Relaxed structures from a DFT study of Be on Zr's site in ZrO2 (P21/c)

They can include metastable forms and reference structures, such as a clean host or a free molecule. Learned potentials proposed many of the starting structures, and made any amorphous part.

A periodic cell (BeO96Zr47, charge -2), relaxed in HSE06:
144
Lattice="-4.2653 -10.3944 -5.2491 4.2653 -10.3944 5.2491 -11.1837 5.1972 5.2491" pbc="T T T"
Zr -3.367 -10.167 -3.716
O -4.941 -9.06 -2.743
O -4.476 -11.714 -2.48
O -4.469 -6.541 -2.497
O -2.595 -14.684 -1.836
O -7.753 -9.493 -1.832
O -2.602 -9.499 -1.84
O -2.582 -4.291 -1.837
Zr -6.057 -10.607 -1.518
Zr -5.99 -5.328 -1.511
Zr -3.797 -13.208 -1.077
Zr -8.926 -7.998 -1.105
Zr -3.813 -8.013 -1.099
O -2.095 -17.292 -0.797
O -7.262 -12.082 -0.783
O -2.104 -12.082 -0.769
O -12.405 -6.892 -0.788
O -7.23 -6.883 -0.784
O -2.088 -6.918 -0.794
Be -2.822 -3.155 -0.848
O -0.207 -14.314 -0.157
O -0.234 -19.539 -0.118
O -5.393 -14.317 -0.131
O -0.233 -9.151 -0.117
O -10.513 -9.123 -0.135
O -5.381 -9.131 -0.124
O -0.201 -3.955 -0.121
O -10.554 -3.933 -0.125
O -5.542 -4.029 0.019
O -4.937 -11.657 0.128
O -10.065 -6.451 0.111
O -4.87 -6.488 0.119
O -2.968 -3.557 0.664
O -3.068 -13.893 0.785
O -8.19 -8.684 0.79
O -3.037 -8.713 0.783
O -13.352 -3.496 0.79
O -8.249 -3.461 0.811
Zr -1.355 -17.954 1.113
Zr -6.492 -12.776 1.097
Zr -1.315 -12.778 1.14
Zr -11.631 -7.573 1.087
Zr -6.479 -7.554 1.085
Zr -1.346 -7.572 1.106
Zr -11.648 -2.37 1.104
Zr -6.445 -2.393 1.054
Zr -1.32 -2.363 1.136
Zr -4.239 -15.372 1.53
Zr -9.399 -10.17 1.513
Zr -4.241 -10.179 1.544
Zr 0.86 -10.224 1.541
Zr -9.396 -4.963 1.522
Zr 0.906 -4.978 1.526
Zr -4.265 -4.935 1.477
Zr -4.276 0.223 1.499
Zr 0.868 -15.326 1.56
O -2.579 -16.523 1.841
O -7.707 -11.3 1.832
O -12.844 -6.101 1.836
O -7.693 -6.084 1.837
O -2.547 -6.101 1.832
O -2.544 -0.903 1.822
O -2.634 -11.361 1.865
O -7.7 -0.898 1.852
O -0.787 -14.374 2.371
O -5.833 -14.261 2.497
O -10.965 -9.061 2.483
O -5.825 -9.055 2.502
O -0.667 -9.014 2.508
O -10.974 -3.863 2.507
O -0.653 -3.849 2.504
O -5.821 1.338 2.491
O -0.286 -11.629 2.609
O -5.816 -3.85 2.559
O -5.374 -16.928 2.741
O -10.512 -6.536 2.725
O -5.359 -6.521 2.736
O -0.207 -6.501 2.749
O -10.507 -1.342 2.75
O -10.515 -11.73 2.753
O -5.393 -11.731 2.754
O -5.354 -1.331 2.767
O -3.455 -4.234 3.346
O -8.644 -14.685 3.413
O -3.514 -14.703 3.424
O -8.64 -9.502 3.399
O -3.477 -9.485 3.412
O 1.64 -9.539 3.441
O -8.648 -4.316 3.432
O -8.632 0.905 3.416
Zr -6.935 -15.808 3.717
Zr -1.739 -10.672 3.722
Zr -12.074 -10.608 3.731
Zr -6.943 -10.614 3.725
Zr -12.08 -5.427 3.722
Zr -6.924 -5.415 3.723
Zr -1.794 -5.404 3.707
Zr -12.079 -0.24 3.713
Zr -6.928 -0.228 3.713
Zr -9.837 -8.01 4.137
Zr -4.684 -8.023 4.136
Zr 0.453 -8.011 4.143
Zr -9.862 -13.215 4.159
Zr -4.698 -13.213 4.156
Zr -9.841 -2.83 4.169
Zr -4.702 -2.816 4.153
Zr -9.845 2.372 4.151
O 2.266 -12.24 4.412
O -8.117 -6.913 4.447
O -8.15 -12.092 4.464
O -3.023 -12.099 4.46
O -3.007 -6.858 4.465
O -8.137 -1.704 4.465
O -6.256 -9.128 5.119
O -1.118 -9.069 5.106
O -6.272 -3.934 5.148
O -10.927 -6.477 5.323
O -5.825 -11.651 5.376
O -10.965 -11.649 5.381
O -0.778 -11.54 5.429
O -5.805 -6.458 5.373
O -0.659 -6.444 5.362
O -10.95 -1.277 5.377
O -5.812 -1.266 5.377
O -10.943 3.927 5.402
O -9.071 -8.693 6.024
O -3.929 -8.687 6.031
O 1.218 -8.696 6.028
O -3.928 -3.516 6.024
O -9.069 1.701 6.037
O -9.097 -3.474 6.059
Zr -7.378 -7.582 6.346
Zr -2.219 -7.57 6.335
Zr -7.392 -2.388 6.356
Zr -5.114 -10.182 6.774
Zr -5.146 -4.979 6.785
O -8.585 -11.299 7.096
O -8.556 -6.073 7.061
O -3.44 -6.096 7.09
O -8.571 -0.885 7.085
O -6.691 -9.065 7.746
O -6.714 -3.866 7.765
O -6.245 -6.535 8.006
Zr -7.851 -5.453 8.979

A periodic cell (BeO96Zr47, charge -2), relaxed in DD-r2SCAN (20.6% exact exchange):
144
Lattice="-4.2734 -10.3983 -5.2344 4.2734 -10.3983 5.2344 -11.1317 5.1992 5.2344" pbc="T T T"
Zr -3.372 -10.178 -3.705
O -4.943 -9.064 -2.729
O -4.465 -11.723 -2.48
O -4.459 -6.547 -2.496
O -2.611 -14.715 -1.81
O -7.753 -9.52 -1.807
O -2.616 -9.526 -1.816
O -2.6 -4.308 -1.812
Zr -6.043 -10.608 -1.513
Zr -5.98 -5.331 -1.506
Zr -3.79 -13.21 -1.074
Zr -8.906 -7.999 -1.102
Zr -3.807 -8.013 -1.096
O -2.073 -17.323 -0.815
O -7.228 -12.109 -0.797
O -2.083 -12.111 -0.787
O -12.355 -6.919 -0.804
O -7.198 -6.909 -0.799
O -2.07 -6.941 -0.81
Be -2.839 -3.15 -0.846
O -0.212 -14.321 -0.15
O -0.24 -19.55 -0.111
O -5.384 -14.327 -0.124
O -0.239 -9.157 -0.111
O -10.491 -9.13 -0.128
O -5.372 -9.138 -0.116
O -0.208 -3.959 -0.113
O -10.529 -3.937 -0.117
O -5.527 -4.035 0.018
O -4.914 -11.662 0.122
O -10.028 -6.453 0.106
O -4.85 -6.49 0.114
O -2.972 -3.539 0.674
O -3.069 -13.878 0.802
O -8.18 -8.667 0.808
O -3.04 -8.696 0.798
O -13.327 -3.475 0.809
O -8.232 -3.444 0.827
Zr -6.417 -2.399 1.049
Zr -1.343 -17.969 1.11
Zr -6.467 -12.787 1.095
Zr -1.303 -12.79 1.139
Zr -11.591 -7.582 1.084
Zr -6.454 -7.564 1.084
Zr -1.335 -7.583 1.103
Zr -11.609 -2.377 1.103
Zr -1.311 -2.371 1.13
Zr -4.222 -15.384 1.526
Zr -9.367 -10.181 1.509
Zr -4.224 -10.188 1.54
Zr 0.867 -10.234 1.537
Zr -9.363 -4.97 1.518
Zr 0.909 -4.987 1.522
Zr -4.247 -4.944 1.473
Zr -4.256 0.215 1.495
Zr 0.872 -15.335 1.557
O -2.55 -16.512 1.817
O -7.66 -11.284 1.81
O -2.598 -11.342 1.839
O -12.783 -6.081 1.81
O -7.648 -6.067 1.815
O -2.516 -6.085 1.81
O -7.655 -0.881 1.83
O -2.514 -0.887 1.802
O -0.781 -14.378 2.373
O -5.813 -14.266 2.498
O -10.93 -9.064 2.483
O -5.807 -9.057 2.502
O -0.661 -9.021 2.506
O -10.938 -3.863 2.506
O -0.648 -3.851 2.503
O -5.8 1.337 2.49
O -0.263 -11.644 2.604
O -5.795 -3.851 2.555
O -5.34 -16.939 2.728
O -10.466 -11.738 2.739
O -5.358 -11.739 2.741
O -10.463 -6.541 2.712
O -5.324 -6.527 2.724
O -0.188 -6.51 2.735
O -10.46 -1.344 2.737
O -5.319 -1.336 2.753
O -8.622 -14.714 3.425
O -3.506 -14.732 3.432
O 1.635 -9.563 3.449
O -8.618 -9.529 3.409
O -3.467 -9.51 3.421
O -8.625 -4.34 3.442
O -3.445 -4.257 3.354
O -8.61 0.88 3.427
Zr -6.898 -15.811 3.708
Zr -1.713 -10.673 3.713
Zr -12.023 -10.608 3.721
Zr -6.905 -10.614 3.716
Zr -12.028 -5.425 3.712
Zr -6.888 -5.413 3.714
Zr -1.77 -5.403 3.697
Zr -12.031 -0.233 3.704
Zr -6.892 -0.226 3.703
Zr -9.818 -13.215 4.149
Zr -4.668 -13.215 4.145
Zr -9.792 -8.01 4.124
Zr -4.655 -8.023 4.126
Zr 0.468 -8.012 4.132
Zr -4.673 -2.814 4.142
Zr -9.802 2.377 4.14
Zr -9.798 -2.826 4.156
O 2.286 -12.26 4.386
O -8.093 -12.12 4.435
O -2.981 -12.124 4.43
O -8.059 -6.939 4.416
O -2.965 -6.882 4.437
O -8.08 -1.729 4.435
O -6.224 -9.135 5.113
O -1.101 -9.077 5.098
O -6.24 -3.939 5.14
O -10.867 -6.477 5.305
O -0.628 -6.448 5.341
O -10.905 -11.651 5.361
O -5.78 -11.655 5.356
O -0.742 -11.548 5.407
O -5.759 -6.46 5.354
O -10.891 -1.276 5.356
O -5.768 -1.266 5.357
O -10.885 3.929 5.38
O -9.035 -8.677 6.024
O -3.909 -8.671 6.035
O 1.225 -8.681 6.029
O -3.909 -3.497 6.027
O -9.037 1.724 6.041
O -9.064 -3.454 6.062
Zr -7.329 -7.591 6.33
Zr -2.186 -7.58 6.319
Zr -7.344 -2.396 6.34
Zr -5.074 -10.193 6.756
Zr -5.107 -4.988 6.767
O -8.486 -6.055 7.024
O -8.501 -0.863 7.046
O -8.519 -11.281 7.061
O -3.386 -6.078 7.054
O -6.649 -9.068 7.732
O -6.671 -3.867 7.751
O -6.189 -6.541 7.978
Zr -7.793 -5.452 8.956

A periodic cell (BeO96Zr47, charge -2), relaxed in r2SCAN:
144
Lattice="-4.2817 -10.4501 -5.2588 4.2817 -10.4501 5.2588 -11.1779 5.2251 5.2588" pbc="T T T"
Zr -3.381 -10.224 -3.725
O -4.961 -9.108 -2.743
O -4.473 -11.782 -2.49
O -4.468 -6.58 -2.507
O -2.619 -14.793 -1.813
O -7.779 -9.572 -1.81
O -2.624 -9.578 -1.818
O -2.608 -4.333 -1.816
Zr -6.06 -10.665 -1.517
Zr -5.996 -5.36 -1.511
Zr -3.804 -13.28 -1.08
Zr -3.821 -8.057 -1.104
Zr -8.938 -8.043 -1.109
O -2.079 -17.414 -0.824
O -7.251 -12.174 -0.807
O -2.088 -12.176 -0.796
O -12.398 -6.958 -0.814
O -2.075 -6.98 -0.82
O -7.222 -6.947 -0.809
Be -2.845 -3.17 -0.847
O -0.216 -14.393 -0.15
O -0.244 -19.649 -0.113
O -5.406 -14.4 -0.125
O -10.531 -9.177 -0.13
O -5.394 -9.183 -0.118
O -0.243 -9.204 -0.112
O -10.57 -3.958 -0.118
O -0.212 -3.98 -0.115
O -5.55 -4.052 0.015
O -4.928 -11.719 0.124
O -10.06 -6.484 0.108
O -4.864 -6.52 0.115
O -2.987 -3.551 0.681
O -3.083 -13.942 0.812
O -8.211 -8.706 0.817
O -3.053 -8.734 0.808
O -13.377 -3.488 0.818
O -8.262 -3.458 0.835
Zr -1.347 -18.053 1.116
Zr -1.306 -12.85 1.147
Zr -6.489 -12.847 1.103
Zr -11.632 -7.615 1.091
Zr -6.477 -7.597 1.091
Zr -1.339 -7.616 1.11
Zr -11.65 -2.384 1.11
Zr -6.439 -2.407 1.057
Zr -1.314 -2.377 1.138
Zr -4.241 -15.456 1.531
Zr 0.865 -10.281 1.542
Zr -9.404 -10.227 1.514
Zr -4.242 -10.234 1.545
Zr -9.4 -4.99 1.523
Zr -4.265 -4.964 1.478
Zr 0.908 -5.007 1.527
Zr -4.274 0.221 1.501
Zr 0.872 -15.407 1.563
O -2.56 -16.589 1.818
O -2.607 -11.394 1.841
O -7.689 -11.336 1.812
O -12.83 -6.107 1.813
O -7.677 -6.093 1.818
O -2.526 -6.11 1.812
O -7.683 -0.881 1.832
O -2.525 -0.888 1.806
O -0.789 -14.446 2.387
O -5.841 -14.336 2.509
O -10.976 -9.108 2.494
O -5.834 -9.102 2.512
O -0.671 -9.066 2.517
O -10.984 -3.881 2.517
O -0.658 -3.869 2.514
O -5.827 1.345 2.501
O -0.262 -11.705 2.621
O -5.822 -3.869 2.565
O -5.359 -17.024 2.741
O -10.5 -6.574 2.726
O -5.343 -6.56 2.738
O -0.189 -6.543 2.749
O -10.503 -11.797 2.753
O -5.376 -11.798 2.755
O -10.497 -1.352 2.751
O -5.339 -1.344 2.765
O -8.658 -14.792 3.447
O -8.654 -9.581 3.431
O -3.485 -9.562 3.442
O -3.463 -4.283 3.375
O -8.646 0.881 3.449
O -3.523 -14.81 3.453
O 1.635 -9.614 3.47
O -8.66 -4.365 3.462
Zr -6.926 -15.894 3.728
Zr -12.068 -10.666 3.741
Zr -6.933 -10.672 3.735
Zr -1.722 -10.73 3.731
Zr -12.075 -5.457 3.732
Zr -6.915 -5.445 3.733
Zr -1.78 -5.435 3.717
Zr -12.078 -0.239 3.723
Zr -6.919 -0.231 3.723
Zr -9.834 -8.055 4.142
Zr -4.679 -8.068 4.143
Zr 0.462 -8.056 4.149
Zr -9.86 -13.286 4.166
Zr -4.691 -13.286 4.163
Zr -9.84 -2.845 4.174
Zr -4.697 -2.832 4.16
Zr -9.844 2.384 4.157
O 2.286 -12.322 4.402
O -8.127 -12.184 4.45
O -2.995 -12.189 4.445
O -8.093 -6.976 4.432
O -8.114 -1.742 4.45
O -2.981 -6.921 4.451
O -6.256 -9.182 5.135
O -1.115 -9.125 5.121
O -6.272 -3.96 5.162
O -10.91 -6.51 5.332
O -10.947 -11.708 5.387
O -5.804 -11.713 5.382
O -0.744 -11.609 5.431
O -5.783 -6.491 5.38
O -0.633 -6.48 5.367
O -10.933 -1.281 5.382
O -5.791 -1.271 5.383
O -10.928 3.949 5.406
O -9.076 -8.715 6.058
O -3.931 -8.71 6.068
O 1.221 -8.721 6.062
O -9.105 -3.469 6.096
O -3.932 -3.51 6.061
O -9.078 1.737 6.075
Zr -7.361 -7.624 6.361
Zr -2.2 -7.614 6.351
Zr -7.377 -2.404 6.371
Zr -5.102 -10.239 6.786
Zr -5.135 -5.008 6.797
O -8.557 -11.334 7.088
O -8.527 -6.083 7.052
O -3.406 -6.105 7.081
O -8.539 -0.863 7.073
O -6.686 -9.112 7.767
O -6.708 -3.886 7.786
O -6.218 -6.574 8.016
Zr -7.832 -5.484 9
